Relaxed structures: Pnma SrZrO3(010) on Fm-3m CaS(100)

1 cell of SrZrO3(010) on 2 of CaS(100), with [100] along [001]; the film is strained by −1.7% and −2.4% in the plane and +1.6% along its normal. The learned potential PET-MAD placed the film on the substrate, for up to three pairs of terminations. DFT then relaxed up to 6 Å on each side of the interface, with the rest of the substrate held and the rest of the film rigid, and the same atoms of each slab alone.

The interface (14 Ca, 30 O, 14 S, 10 Sr and 10 Zr atoms), relaxed in r2SCAN+rVV10:
78
Lattice="4.0193 4.0193 0 -4.0193 4.0193 0 0 0 51.84" pbc="T T F"
S -2.006 2.008 6.811
S -2.006 6.027 6.811
Ca -4.016 4.017 6.892
Ca 0.003 4.017 6.892
Ca -2.007 2.009 9.651
S -4.019 4.019 9.685
S 0 4.019 9.685
Ca -2.007 6.028 9.651
Ca 0 0 12.508
S -2.01 2.01 12.508
S 2.01 2.01 12.508
Ca 0 4.019 12.508
S 0 0 15.35
Ca -2.01 2.01 15.35
Ca 2.01 2.01 15.35
S 0 4.019 15.35
Ca 0 0 18.192
S -2.01 2.01 18.192
S 2.01 2.01 18.192
Ca 0 4.019 18.192
Ca -2.019 2.021 20.988
Ca -2 6.021 20.988
S -0.013 0.016 21.062
S 0.015 4.008 21.062
S -2.079 2.084 23.745
S -1.94 5.963 23.745
Ca -0.048 0.064 24.062
Ca 0.061 3.976 24.061
O -0.08 1.349 26.107
O 1.345 3.944 26.104
Zr 1.917 1.987 26.347
Zr 1.981 5.942 26.347
O -1.727 3.934 26.574
O -0.09 6.317 26.573
O 1.613 2.147 28.395
Sr -3.937 4.035 28.37
Sr 0.011 4.108 28.368
O 2.139 5.635 28.395
O -1.71 3.949 30.179
O -0.075 6.332 30.185
Zr 1.933 1.939 30.483
Zr 1.935 5.959 30.482
O -0.075 1.559 30.769
O 1.558 3.949 30.778
Sr -0.176 3.812 32.553
Sr 3.803 3.852 32.554
O -1.761 5.751 32.555
O 1.742 6.293 32.555
O 1.558 3.95 34.342
O -0.077 1.562 34.352
Zr 1.934 1.94 34.637
Zr 1.932 5.959 34.637
O -1.715 3.95 34.935
O -0.077 6.338 34.925
O 1.608 2.148 36.721
Sr -3.955 4.048 36.721
Sr 0.02 4.082 36.72
O 2.123 5.627 36.721
O -1.712 3.95 38.51
O -0.075 6.34 38.52
Zr 1.934 1.941 38.804
Zr 1.933 5.959 38.804
O -0.076 1.565 39.093
O 1.562 3.951 39.105
Sr -0.187 3.824 40.87
Sr 3.818 3.841 40.868
O -1.776 5.77 40.876
O 1.75 6.275 40.875
O -0.084 1.464 42.748
O 1.459 3.943 42.746
Zr -2.074 5.951 42.997
Zr 1.925 5.97 42.997
O -1.605 3.944 43.2
O -0.083 6.443 43.197
Sr -0.023 0.122 44.923
Sr 0.116 3.996 44.925
O 1.621 2.052 45.038
O 2.044 5.648 45.039

The strained slab of Pnma SrZrO3(010) alone (30 O, 10 Sr and 10 Zr atoms), relaxed in r2SCAN+rVV10:
50
Lattice="4.0193 4.0193 0 -4.0193 4.0193 0 0 0 32" pbc="T T F"
O -0.073 1.607 6.523
O 1.604 3.951 6.509
Zr 1.902 2.009 6.847
Zr 2.002 5.926 6.847
O -1.902 3.94 7.087
O -0.085 6.142 7.091
Sr -3.94 4.002 8.738
Sr -0.024 4.103 8.734
O 1.606 2.182 8.825
O 2.17 5.626 8.825
O -1.714 3.953 10.591
O -0.072 6.33 10.599
Zr 1.932 1.938 10.914
Zr 1.933 5.958 10.914
O -0.072 1.582 11.214
O 1.579 3.953 11.223
O -2.275 2.277 12.978
Sr -0.174 3.815 12.977
Sr 3.805 3.855 12.977
O -1.759 5.754 12.978
O -0.075 1.566 14.776
O 1.56 3.954 14.765
Zr 1.936 1.944 15.06
Zr 1.934 5.963 15.061
O -0.075 6.342 15.348
O -1.713 3.954 15.358
O 1.611 2.152 17.145
Sr -3.953 4.051 17.144
Sr 0.022 4.085 17.144
O 2.125 5.631 17.145
O -1.709 3.954 18.933
O -0.073 6.343 18.943
Zr 1.936 1.944 19.227
Zr 1.935 5.963 19.227
O -0.074 1.568 19.516
O 1.564 3.954 19.528
Sr -0.185 3.827 21.294
Sr 3.821 3.844 21.291
O -1.774 5.773 21.299
O 1.752 6.279 21.299
O -0.082 1.468 23.172
O 1.461 3.946 23.17
Zr -2.072 5.955 23.421
Zr 1.928 5.974 23.421
O -1.603 3.947 23.623
O -0.08 6.446 23.621
Sr -0.021 0.126 25.347
Sr 0.118 4 25.348
O 1.623 2.055 25.461
O 2.046 5.652 25.462

The interface (14 Ca, 30 O, 14 S, 10 Sr and 10 Zr atoms), relaxed in r2SCAN+rVV10:
78
Lattice="4.0193 4.0193 0 -4.0193 4.0193 0 0 0 51.84" pbc="T T F"
S -2.006 2.008 6.634
S -2.006 6.027 6.634
Ca -4.016 4.017 6.715
Ca 0.003 4.017 6.715
Ca -2.007 2.009 9.474
S -4.019 4.019 9.508
S 0 4.019 9.508
Ca -2.007 6.028 9.474
Ca 0 0 12.331
S -2.01 2.01 12.331
S 2.01 2.01 12.331
Ca 0 4.019 12.331
S 0 0 15.173
Ca -2.01 2.01 15.173
Ca 2.01 2.01 15.173
S 0 4.019 15.173
Ca 0 0 18.015
S -2.01 2.01 18.015
S 2.01 2.01 18.015
Ca 0 4.019 18.015
Ca -2.005 2.005 20.831
Ca 2.006 2.014 20.831
S -4.013 4.014 20.869
S -0.005 4.025 20.869
S 1.986 2.031 23.625
S 2.031 6.005 23.625
Ca -3.995 4.003 23.789
Ca -0.016 4.044 23.79
O -0.183 4.125 26.22
O 0.107 7.857 26.22
Sr -1.967 2.155 26.447
Sr -1.866 6.067 26.446
O 0.441 2.02 28.172
O 2.019 4.462 28.176
Zr -0.003 0.025 28.325
Zr 0.025 4.017 28.325
O -2 3.635 28.562
O -0.388 6.04 28.562
O -0.169 0.311 30.43
O 0.306 3.845 30.43
Sr -2.098 5.917 30.441
Sr 1.901 5.943 30.443
O -1.997 3.655 32.227
O -0.362 6.043 32.216
Zr 0.012 0.013 32.512
Zr 0.014 4.033 32.511
O 0.384 2.023 32.809
O 2.023 4.411 32.799
Sr -1.856 2.121 34.595
Sr 2.12 2.155 34.595
O -0.311 4.241 34.596
O 0.203 7.72 34.596
O 0.388 2.023 36.384
O 2.024 4.413 36.394
Zr 0.013 0.013 36.678
Zr 0.014 4.033 36.678
O -1.996 3.657 36.967
O -0.358 6.043 36.98
O -0.177 0.347 38.763
O 0.339 3.824 38.763
Sr -2.096 5.904 38.762
Sr 1.883 5.944 38.762
O -0.362 6.043 40.55
O -1.997 3.655 40.56
Zr 0.008 0.012 40.834
Zr 0.01 4.028 40.833
O 0.396 2.023 41.144
O 2.022 4.418 41.136
O -0.307 4.256 42.919
O 0.23 7.725 42.919
Sr -1.85 2.08 43.004
Sr 2.078 2.17 43.007
O 0.218 2.009 44.675
O 2.012 4.233 44.669
Zr -3.943 3.996 44.901
Zr -0.021 4.097 44.901
O -1.996 3.672 45.193
O -0.343 6.04 45.21

The strained slab of Pnma SrZrO3(010) alone (30 O, 10 Sr and 10 Zr atoms), relaxed in r2SCAN+rVV10:
50
Lattice="4.0193 4.0193 0 -4.0193 4.0193 0 0 0 32" pbc="T T F"
O -0.285 4.151 6.531
O 0.13 7.754 6.531
Sr -1.944 2.218 6.655
Sr -1.801 6.091 6.652
O 0.499 2.021 8.37
O 2.02 4.521 8.375
Zr 0.006 0.029 8.573
Zr 0.029 4.026 8.574
O -2 3.569 8.818
O -0.453 6.04 8.82
O -0.172 0.322 10.687
O 0.316 3.842 10.687
Sr -2.103 5.915 10.701
Sr 1.896 5.938 10.702
O -1.997 3.655 12.483
O -0.362 6.043 12.472
Zr 0.012 0.014 12.768
Zr 0.014 4.033 12.767
O 0.384 2.024 13.065
O 2.022 4.412 13.055
Sr -1.856 2.122 14.851
Sr 2.12 2.155 14.851
O -0.312 4.241 14.852
O 0.203 7.72 14.852
O 0.388 2.024 16.641
O 2.024 4.413 16.65
Zr 0.013 0.014 16.934
Zr 0.014 4.034 16.934
O -1.996 3.658 17.223
O -0.358 6.043 17.236
O -0.178 0.347 19.019
O 0.339 3.824 19.019
Sr -2.096 5.904 19.018
Sr 1.883 5.945 19.018
O -1.997 3.655 20.817
O -0.362 6.043 20.806
Zr 0.008 0.012 21.091
Zr 0.01 4.028 21.089
O 0.396 2.023 21.401
O 2.022 4.418 21.392
O -0.307 4.256 23.175
O 0.23 7.725 23.175
Sr -1.85 2.08 23.26
Sr 2.077 2.17 23.263
O 0.218 2.01 24.931
O 2.012 4.233 24.925
Zr -3.943 3.997 25.157
Zr -0.021 4.097 25.157
O -1.996 3.673 25.45
O -0.343 6.041 25.466
